Relaxed structures from a DFT study of Co on Ru's site at the prismatic ⟨a⟩ edge dislocation in Ru (P63/mmc)

They can include metastable forms and reference structures, such as a clean host or a free molecule. Learned potentials proposed many of the starting structures, and made any amorphous part.

The defect in the dipole's cell (CoRu647), relaxed in PBEsol with the first 422 atoms held:
648
Lattice="36.5623 0 0 1.2785 27.9945 0 0 0 8.4954" pbc="T T T"
Ru 24.765 1.202 0.001
Ru 27.54 1.221 0.001
Ru 21.99 1.262 0.001
Ru 30.333 1.317 0.001
Ru 19.19 1.385 0.001
Ru 33.139 1.44 0.001
Ru 16.396 1.511 0.001
Ru 13.59 1.647 0.001
Ru 35.95 1.571 0.001
Ru 2.203 1.706 0.001
Ru 5.069 1.844 0.001
Ru 10.767 1.772 0.001
Ru 7.897 1.909 0.001
Ru 26.142 3.534 0.001
Ru 20.654 3.629 0.001
Ru 23.401 3.554 0.001
Ru 28.887 3.576 0.001
Ru 17.89 3.741 0.001
Ru 31.65 3.666 0.001
Ru 34.426 3.784 0.001
Ru 0.657 3.914 0.001
Ru 15.121 3.865 0.001
Ru 12.313 3.998 0.001
Ru 3.474 4.056 0.001
Ru 9.509 4.143 0.001
Ru 6.395 4.243 0.001
Ru 22.066 5.915 0.001
Ru 24.777 5.869 0.001
Ru 27.488 5.876 0.001
Ru 30.207 5.932 0.001
Ru 19.352 6 0.001
Ru 32.933 6.026 0.001
Ru 16.627 6.112 0.001
Ru 35.669 6.143 0.001
Ru 13.882 6.231 0.001
Ru 1.887 6.271 0.001
Ru 4.671 6.44 0
Ru 8.126 6.424 0.002
Ru 11.076 6.373 0.001
Ru 20.774 8.295 0.001
Ru 18.115 8.397 0.001
Ru 34.137 8.417 0.001
Ru 15.479 8.521 0.001
Ru 36.764 8.554 0.001
Ru 2.775 8.739 0.001
Ru 12.884 8.674 0.001
Ru 5.314 8.927 0
Ru 10.343 8.872 0.001
Ru 7.816 8.973 0
Ru 16.89 10.828 0.001
Ru 1.378 11.002 0.001
Ru 14.286 10.968 0.001
Ru 11.699 11.111 0
Ru 3.963 11.15 0
Ru 9.12 11.232 0
Ru 6.54 11.268 0
Ru 15.657 13.281 0.001
Ru 2.6 13.446 0.001
Ru 13.059 13.422 0.001
Ru 10.453 13.534 0
Ru 5.211 13.555 0
Ru 7.834 13.588 0
Ru 14.404 15.726 0.001
Ru 3.868 15.844 0.001
Ru 11.784 15.834 0.001
Ru 6.508 15.903 0
Ru 9.151 15.898 0
Ru 15.769 18.034 0.001
Ru 2.503 18.141 0.001
Ru 13.133 18.141 0.001
Ru 5.159 18.216 0.001
Ru 7.822 18.243 0
Ru 10.483 18.217 0.001
Ru 17.189 20.329 0.001
Ru 1.092 20.422 0.001
Ru 14.523 20.439 0.001
Ru 3.776 20.514 0.001
Ru 11.845 20.524 0.001
Ru 6.469 20.566 0.001
Ru 9.158 20.57 0.001
Ru 15.982 22.708 0.001
Ru 2.343 22.786 0.001
Ru 13.249 22.813 0.001
Ru 5.077 22.868 0.001
Ru 7.804 22.904 0.001
Ru 10.526 22.884 0.001
Ru 20.261 24.809 0.001
Ru 17.467 24.945 0.001
Ru 34.643 24.894 0.001
Ru 37.432 25.022 0.001
Ru 3.651 25.136 0.001
Ru 14.694 25.067 0.001
Ru 6.417 25.216 0.001
Ru 9.171 25.229 0.001
Ru 11.925 25.176 0.001
Ru 21.782 27.03 0.001
Ru 33.114 27.098 0.001
Ru 18.981 27.157 0.001
Ru 35.924 27.229 0.001
Ru 16.175 27.292 0.001
Ru 2.173 27.36 0.001
Ru 13.38 27.418 0.001
Ru 4.981 27.483 0.001
Ru 10.567 27.534 0.001
Ru 7.786 27.562 0.001
Ru 26.152 0.435 2.125
Ru 23.372 0.461 2.125
Ru 28.958 0.516 2.125
Ru 20.559 0.578 2.125
Ru 31.766 0.639 2.125
Ru 17.763 0.703 2.125
Ru 14.957 0.839 2.125
Ru 34.579 0.771 2.125
Ru 0.827 0.902 2.125
Ru 3.659 1.037 2.125
Ru 12.157 0.965 2.125
Ru 6.496 1.134 2.125
Ru 9.307 1.102 2.125
Ru 22.014 2.82 2.125
Ru 24.768 2.768 2.125
Ru 27.522 2.782 2.125
Ru 19.245 2.928 2.125
Ru 30.288 2.863 2.125
Ru 16.472 3.05 2.125
Ru 33.07 2.978 2.125
Ru 35.86 3.106 2.125
Ru 2.108 3.243 2.125
Ru 13.678 3.187 2.125
Ru 10.872 3.315 2.124
Ru 4.968 3.399 2.125
Ru 7.934 3.515 2.124
Ru 23.413 5.112 2.125
Ru 26.134 5.093 2.125
Ru 28.861 5.13 2.125
Ru 20.689 5.183 2.125
Ru 31.595 5.213 2.125
Ru 17.957 5.288 2.125
Ru 34.339 5.323 2.125
Ru 0.541 5.446 2.125
Ru 15.217 5.404 2.125
Ru 12.43 5.527 2.125
Ru 3.346 5.568 2.125
Ru 6.318 5.638 2.125
Ru 9.603 5.611 2.124
Ru 22.092 7.472 2.125
Ru 19.414 7.556 2.125
Ru 32.845 7.577 2.125
Ru 16.748 7.666 2.125
Ru 35.508 7.695 2.125
Ru 1.57 7.84 2.125
Ru 14.112 7.795 2.125
Ru 4.108 8.04 2.125
Ru 6.596 8.019 2.122
Ru 11.534 7.96 2.124
Ru 9.025 8.075 2.125
Ru 18.169 9.961 2.125
Ru 15.552 10.085 2.125
Ru 36.681 10.11 2.125
Ru 12.957 10.219 2.124
Ru 2.706 10.267 2.124
Ru 5.28 10.43 2.124
Ru 10.38 10.374 2.124
Ru 7.823 10.495 2.124
Ru 16.926 12.399 2.125
Ru 14.328 12.541 2.125
Ru 1.331 12.571 2.125
Ru 3.927 12.704 2.124
Ru 11.735 12.678 2.124
Ru 6.529 12.803 2.124
Ru 9.135 12.777 2.124
Ru 15.679 14.852 2.125
Ru 2.579 14.997 2.124
Ru 13.073 14.981 2.124
Ru 5.198 15.096 2.124
Ru 7.83 15.126 2.124
Ru 10.457 15.081 2.124
Ru 14.427 17.294 2.125
Ru 3.847 17.399 2.124
Ru 11.796 17.395 2.124
Ru 6.497 17.454 2.124
Ru 9.149 17.451 2.124
Ru 15.822 19.598 2.125
Ru 2.46 19.695 2.125
Ru 13.163 19.7 2.124
Ru 5.136 19.769 2.124
Ru 7.815 19.795 2.124
Ru 10.493 19.772 2.124
Ru 17.312 21.883 2.125
Ru 1.005 21.973 2.125
Ru 14.585 21.995 2.125
Ru 3.73 22.066 2.125
Ru 6.45 22.121 2.124
Ru 9.16 22.127 2.124
Ru 11.872 22.081 2.124
Ru 18.818 24.131 2.125
Ru 36.076 24.216 2.125
Ru 2.289 24.333 2.125
Ru 16.049 24.255 2.125
Ru 5.052 24.422 2.124
Ru 10.537 24.442 2.125
Ru 13.284 24.367 2.125
Ru 7.796 24.463 2.124
Ru 20.35 26.348 2.125
Ru 34.553 26.429 2.125
Ru 17.544 26.485 2.125
Ru 14.748 26.611 2.125
Ru 37.363 26.559 2.125
Ru 3.606 26.682 2.125
Ru 11.949 26.733 2.125
Ru 6.4 26.777 2.125
Ru 9.174 26.795 2.124
Ru 24.765 1.202 4.249
Ru 27.54 1.221 4.249
Ru 21.99 1.262 4.249
Ru 30.333 1.317 4.249
Ru 19.19 1.385 4.249
Ru 33.139 1.44 4.249
Ru 16.396 1.511 4.249
Ru 13.59 1.647 4.249
Ru 35.95 1.571 4.249
Ru 2.203 1.706 4.249
Ru 5.069 1.844 4.248
Ru 10.767 1.772 4.249
Ru 7.897 1.909 4.248
Ru 26.142 3.534 4.249
Ru 20.654 3.629 4.249
Ru 23.401 3.554 4.249
Ru 28.887 3.576 4.249
Ru 17.89 3.741 4.249
Ru 31.65 3.666 4.249
Ru 34.426 3.784 4.249
Ru 0.657 3.914 4.249
Ru 15.121 3.864 4.249
Ru 12.313 3.998 4.249
Ru 3.474 4.056 4.248
Ru 9.509 4.143 4.249
Ru 6.395 4.243 4.249
Ru 22.066 5.915 4.249
Ru 24.777 5.869 4.249
Ru 27.488 5.876 4.249
Ru 30.207 5.932 4.249
Ru 19.352 6 4.249
Ru 32.933 6.026 4.249
Ru 16.627 6.112 4.249
Ru 35.669 6.143 4.249
Ru 13.882 6.231 4.248
Ru 1.887 6.271 4.248
Ru 4.671 6.439 4.248
Ru 8.126 6.424 4.25
Ru 11.076 6.373 4.249
Ru 20.774 8.295 4.249
Ru 18.115 8.397 4.249
Ru 34.137 8.417 4.249
Ru 15.479 8.521 4.249
Ru 36.764 8.554 4.249
Ru 2.775 8.739 4.248
Ru 12.884 8.674 4.248
Ru 5.314 8.927 4.248
Ru 10.343 8.872 4.249
Ru 7.816 8.973 4.247
Ru 16.89 10.828 4.249
Ru 1.378 11.002 4.248
Ru 14.286 10.968 4.249
Ru 11.699 11.111 4.248
Ru 3.963 11.15 4.248
Ru 9.12 11.232 4.248
Ru 6.54 11.268 4.248
Ru 15.657 13.281 4.249
Ru 2.6 13.446 4.248
Ru 13.059 13.422 4.248
Ru 10.453 13.534 4.248
Ru 5.211 13.555 4.248
Ru 7.834 13.588 4.248
Ru 14.404 15.726 4.248
Ru 3.868 15.844 4.248
Ru 11.784 15.834 4.248
Ru 6.508 15.903 4.248
Ru 9.151 15.898 4.248
Ru 15.769 18.034 4.249
Ru 2.503 18.141 4.248
Ru 13.133 18.141 4.248
Ru 5.159 18.216 4.248
Ru 7.822 18.243 4.248
Ru 10.483 18.217 4.248
Ru 17.189 20.329 4.249
Ru 1.092 20.422 4.249
Ru 14.523 20.439 4.248
Ru 3.776 20.514 4.248
Ru 11.845 20.524 4.248
Ru 6.469 20.566 4.248
Ru 9.158 20.57 4.248
Ru 15.982 22.708 4.249
Ru 2.343 22.786 4.249
Ru 13.249 22.813 4.248
Ru 5.077 22.868 4.248
Ru 7.804 22.904 4.248
Ru 10.526 22.884 4.248
Ru 20.261 24.809 4.249
Ru 17.467 24.945 4.249
Ru 34.643 24.894 4.249
Ru 37.432 25.022 4.249
Ru 3.651 25.136 4.249
Ru 14.694 25.067 4.249
Ru 6.417 25.216 4.248
Ru 9.171 25.229 4.248
Ru 11.925 25.176 4.248
Ru 21.782 27.03 4.249
Ru 33.114 27.098 4.249
Ru 18.981 27.157 4.249
Ru 35.924 27.229 4.249
Ru 16.175 27.292 4.249
Ru 2.173 27.36 4.249
Ru 13.38 27.418 4.249
Ru 4.981 27.483 4.249
Ru 10.567 27.534 4.248
Ru 7.786 27.562 4.248
Ru 26.152 0.435 6.373
Ru 23.372 0.461 6.373
Ru 28.958 0.516 6.373
Ru 20.559 0.578 6.373
Ru 31.766 0.639 6.373
Ru 17.763 0.703 6.373
Ru 14.957 0.839 6.372
Ru 34.579 0.771 6.373
Ru 0.827 0.902 6.372
Ru 3.659 1.037 6.372
Ru 12.157 0.965 6.373
Ru 6.496 1.134 6.372
Ru 9.307 1.102 6.372
Ru 22.014 2.82 6.373
Ru 24.768 2.768 6.373
Ru 27.522 2.782 6.373
Ru 19.245 2.928 6.373
Ru 30.288 2.863 6.373
Ru 16.472 3.05 6.373
Ru 33.07 2.978 6.373
Ru 35.86 3.106 6.372
Ru 2.108 3.243 6.372
Ru 13.678 3.187 6.373
Ru 10.872 3.315 6.372
Ru 4.968 3.399 6.372
Ru 7.934 3.515 6.372
Ru 23.413 5.112 6.373
Ru 26.134 5.093 6.373
Ru 28.861 5.13 6.373
Ru 20.689 5.183 6.373
Ru 31.595 5.213 6.373
Ru 17.957 5.288 6.373
Ru 34.339 5.323 6.372
Ru 0.541 5.446 6.372
Ru 15.217 5.404 6.373
Ru 12.43 5.527 6.373
Ru 3.346 5.568 6.373
Ru 6.318 5.638 6.373
Ru 9.602 5.611 6.372
Ru 22.092 7.472 6.373
Ru 19.414 7.556 6.373
Ru 32.845 7.577 6.372
Ru 16.748 7.666 6.373
Ru 35.508 7.695 6.373
Ru 1.57 7.84 6.373
Ru 14.112 7.795 6.372
Ru 4.108 8.04 6.372
Ru 6.596 8.019 6.37
Ru 11.534 7.96 6.372
Ru 9.025 8.075 6.372
Ru 18.169 9.961 6.373
Ru 15.552 10.085 6.372
Ru 36.681 10.11 6.372
Ru 12.957 10.219 6.372
Ru 2.706 10.267 6.372
Ru 5.28 10.43 6.371
Ru 10.38 10.374 6.372
Ru 7.823 10.495 6.371
Ru 16.926 12.399 6.372
Ru 14.328 12.541 6.372
Ru 1.331 12.571 6.372
Ru 3.927 12.704 6.372
Ru 11.735 12.678 6.372
Ru 6.529 12.803 6.371
Ru 9.135 12.777 6.371
Ru 15.679 14.852 6.372
Ru 2.579 14.997 6.372
Ru 13.073 14.981 6.372
Ru 5.198 15.096 6.371
Ru 7.83 15.126 6.372
Ru 10.457 15.081 6.371
Ru 14.427 17.294 6.372
Ru 3.847 17.399 6.372
Ru 11.796 17.395 6.372
Ru 6.497 17.454 6.372
Ru 9.149 17.451 6.372
Ru 15.822 19.598 6.372
Ru 2.46 19.695 6.372
Ru 13.163 19.7 6.372
Ru 5.136 19.769 6.372
Ru 7.815 19.795 6.372
Ru 10.493 19.772 6.372
Ru 17.312 21.883 6.372
Ru 1.005 21.973 6.372
Ru 14.585 21.995 6.372
Ru 3.73 22.066 6.372
Ru 6.45 22.121 6.372
Ru 9.16 22.127 6.372
Ru 11.872 22.081 6.372
Ru 18.818 24.131 6.372
Ru 36.076 24.216 6.373
Ru 2.289 24.333 6.372
Ru 16.049 24.255 6.372
Ru 5.052 24.422 6.372
Ru 10.537 24.442 6.372
Ru 13.284 24.367 6.372
Ru 7.796 24.463 6.372
Ru 20.35 26.348 6.372
Ru 34.553 26.429 6.373
Ru 17.544 26.485 6.372
Ru 14.748 26.611 6.372
Ru 37.363 26.559 6.372
Ru 3.606 26.682 6.372
Ru 11.949 26.733 6.372
Ru 6.4 26.777 6.372
Ru 9.174 26.795 6.372
Ru 23.445 8.225 0.001
Ru 26.122 8.203 0.002
Ru 28.802 8.23 0.002
Ru 31.476 8.305 0.001
Ru 27.44 10.544 0.001
Ru 22.143 10.602 0.002
Ru 24.789 10.55 0.002
Ru 30.088 10.604 0.003
Ru 19.51 10.703 0.001
Ru 32.725 10.705 0.002
Ru 35.343 10.843 0.001
Ru 23.481 12.917 0.001
Ru 26.109 12.874 0.003
Ru 28.737 12.905 0.004
Ru 20.865 13.017 0.002
Ru 31.356 13.003 0.001
Ru 18.258 13.144 0.001
Ru 33.963 13.14 0.001
Ru 36.562 13.297 0.001
Ru 24.805 15.22 -0.001
Ru 27.409 15.214 0.014
Ru 22.206 15.32 0.001
Ru 30.009 15.293 -0.001
Ru 32.603 15.428 0.001
Ru 19.612 15.456 0.002
Ru 17.012 15.596 0.001
Ru 35.199 15.59 0.001
Ru 1.245 15.732 0.001
Ru 26.134 17.487 0.011
Ru 23.568 17.623 0.004
Ru 28.642 17.554 0.01
Ru 31.224 17.729 0.005
Ru 20.99 17.775 0.003
Ru 18.389 17.911 0.002
Ru 33.811 17.886 0.003
Ru 36.428 18.025 0.001
Ru 24.922 19.91 0.013
Ru 22.412 20.039 0.001
Ru 29.827 19.953 0.006
Ru 19.83 20.199 0.002
Ru 32.365 20.158 0.001
Ru 34.99 20.303 0.002
Ru 24.329 22.376 0.004
Ru 27.612 22.354 0.004
Ru 30.59 22.424 0.002
Ru 21.506 22.468 0.001
Ru 18.721 22.59 0.001
Ru 33.396 22.552 0.001
Ru 36.161 22.676 0.001
Ru 26.001 24.479 0.001
Ru 28.966 24.593 0.002
Ru 23.067 24.68 0.001
Ru 31.83 24.754 0.001
Ru 24.632 26.893 0.001
Ru 27.443 26.861 0.001
Ru 30.279 26.959 0.001
Ru 24.78 7.428 2.125
Ru 27.469 7.433 2.125
Ru 30.161 7.485 2.125
Ru 23.454 9.78 2.125
Ru 26.116 9.758 2.125
Ru 28.777 9.784 2.125
Ru 20.804 9.856 2.125
Ru 31.433 9.859 2.125
Ru 34.069 9.975 2.125
Ru 24.792 12.112 2.125
Ru 27.43 12.094 2.125
Ru 22.156 12.164 2.125
Ru 30.063 12.167 2.125
Ru 19.535 12.271 2.125
Ru 32.688 12.267 2.125
Ru 35.297 12.41 2.125
Ru 26.112 14.424 2.126
Ru 23.488 14.465 2.125
Ru 28.716 14.462 2.126
Ru 20.882 14.577 2.125
Ru 31.333 14.555 2.125
Ru 18.282 14.716 2.125
Ru 33.933 14.704 2.125
Ru 36.532 14.859 2.125
Co 27.398 16.724 2.126
Ru 24.856 16.763 2.126
Ru 29.938 16.842 2.126
Ru 22.259 16.883 2.125
Ru 19.657 17.029 2.125
Ru 32.542 16.993 2.125
Ru 17.051 17.167 2.125
Ru 35.152 17.157 2.125
Ru 1.209 17.294 2.125
Ru 26.156 18.997 2.126
Ru 23.611 19.128 2.125
Ru 28.606 19.052 2.126
Ru 21.066 19.324 2.125
Ru 31.154 19.261 2.125
Ru 33.728 19.444 2.125
Ru 18.463 19.473 2.125
Ru 36.36 19.582 2.125
Ru 25.781 21.546 2.124
Ru 29.273 21.541 2.126
Ru 22.855 21.623 2.125
Ru 32.053 21.725 2.125
Ru 20.054 21.764 2.125
Ru 34.83 21.855 2.125
Ru 27.532 23.749 2.124
Ru 24.43 23.854 2.124
Ru 30.464 23.941 2.125
Ru 21.626 23.998 2.125
Ru 33.281 24.085 2.125
Ru 26.042 26.085 2.125
Ru 28.868 26.15 2.125
Ru 23.172 26.222 2.125
Ru 31.735 26.291 2.125
Ru 23.445 8.225 4.249
Ru 26.122 8.203 4.249
Ru 28.802 8.23 4.249
Ru 31.476 8.305 4.249
Ru 27.44 10.544 4.249
Ru 22.143 10.602 4.249
Ru 24.789 10.55 4.248
Ru 30.088 10.604 4.248
Ru 19.51 10.703 4.249
Ru 32.725 10.704 4.249
Ru 35.343 10.843 4.249
Ru 26.109 12.874 4.248
Ru 28.737 12.905 4.248
Ru 20.865 13.017 4.249
Ru 31.356 13.003 4.25
Ru 18.258 13.144 4.249
Ru 33.963 13.14 4.249
Ru 36.562 13.297 4.248
Ru 27.409 15.214 4.237
Ru 22.206 15.32 4.25
Ru 32.603 15.428 4.25
Ru 19.612 15.456 4.249
Ru 17.012 15.596 4.249
Ru 35.199 15.59 4.248
Ru 1.245 15.732 4.248
Ru 26.134 17.487 4.241
Ru 23.568 17.623 4.246
Ru 28.642 17.553 4.24
Ru 31.224 17.729 4.246
Ru 20.989 17.775 4.247
Ru 18.389 17.911 4.249
Ru 33.811 17.887 4.247
Ru 36.428 18.025 4.248
Ru 24.922 19.91 4.237
Ru 22.412 20.039 4.25
Ru 29.827 19.953 4.244
Ru 19.83 20.199 4.248
Ru 32.365 20.158 4.249
Ru 34.99 20.303 4.248
Ru 24.329 22.376 4.247
Ru 27.612 22.354 4.245
Ru 30.591 22.424 4.247
Ru 21.506 22.468 4.249
Ru 18.721 22.59 4.249
Ru 33.396 22.552 4.249
Ru 36.161 22.676 4.249
Ru 28.966 24.593 4.248
Ru 23.067 24.68 4.249
Ru 31.83 24.754 4.249
Ru 24.631 26.893 4.249
Ru 27.443 26.861 4.249
Ru 30.279 26.959 4.249
Ru 23.481 12.917 4.25
Ru 24.805 15.22 4.252
Ru 30.009 15.293 4.252
Ru 27.346 19.977 4.285
Ru 26.001 24.48 4.25
Ru 24.78 7.428 6.373
Ru 27.469 7.432 6.373
Ru 30.161 7.485 6.373
Ru 23.454 9.78 6.373
Ru 26.115 9.755 6.373
Ru 28.779 9.783 6.373
Ru 20.804 9.855 6.373
Ru 31.432 9.858 6.373
Ru 34.069 9.974 6.373
Ru 24.788 12.102 6.373
Ru 27.43 12.095 6.373
Ru 22.154 12.163 6.373
Ru 30.067 12.157 6.373
Ru 19.534 12.271 6.373
Ru 32.69 12.266 6.373
Ru 35.298 12.409 6.373
Ru 26.11 14.411 6.374
Ru 28.721 14.444 6.373
Ru 23.486 14.463 6.373
Ru 20.88 14.575 6.373
Ru 31.335 14.552 6.373
Ru 18.281 14.715 6.373
Ru 33.936 14.703 6.373
Ru 36.534 14.859 6.373
Ru 27.4 16.723 6.373
Ru 24.824 16.768 6.373
Ru 29.97 16.848 6.374
Ru 22.245 16.887 6.373
Ru 19.655 17.029 6.373
Ru 32.555 16.996 6.373
Ru 17.05 17.167 6.373
Ru 35.154 17.157 6.373
Ru 1.21 17.294 6.372
Ru 26.121 19.008 6.373
Ru 23.601 19.127 6.373
Ru 28.629 19.055 6.374
Ru 21.059 19.322 6.373
Ru 31.162 19.259 6.373
Ru 33.734 19.443 6.373
Ru 18.462 19.474 6.373
Ru 36.361 19.582 6.373
Ru 29.27 21.548 6.373
Ru 22.859 21.624 6.372
Ru 25.794 21.556 6.372
Ru 32.051 21.727 6.373
Ru 20.055 21.764 6.373
Ru 34.831 21.855 6.373
Ru 27.536 23.747 6.372
Ru 24.43 23.85 6.372
Ru 30.463 23.938 6.373
Ru 21.626 23.997 6.372
Ru 33.281 24.085 6.373
Ru 26.042 26.085 6.373
Ru 28.869 26.15 6.373
Ru 23.172 26.223 6.373
Ru 31.735 26.291 6.373
Ru 27.346 19.978 8.465
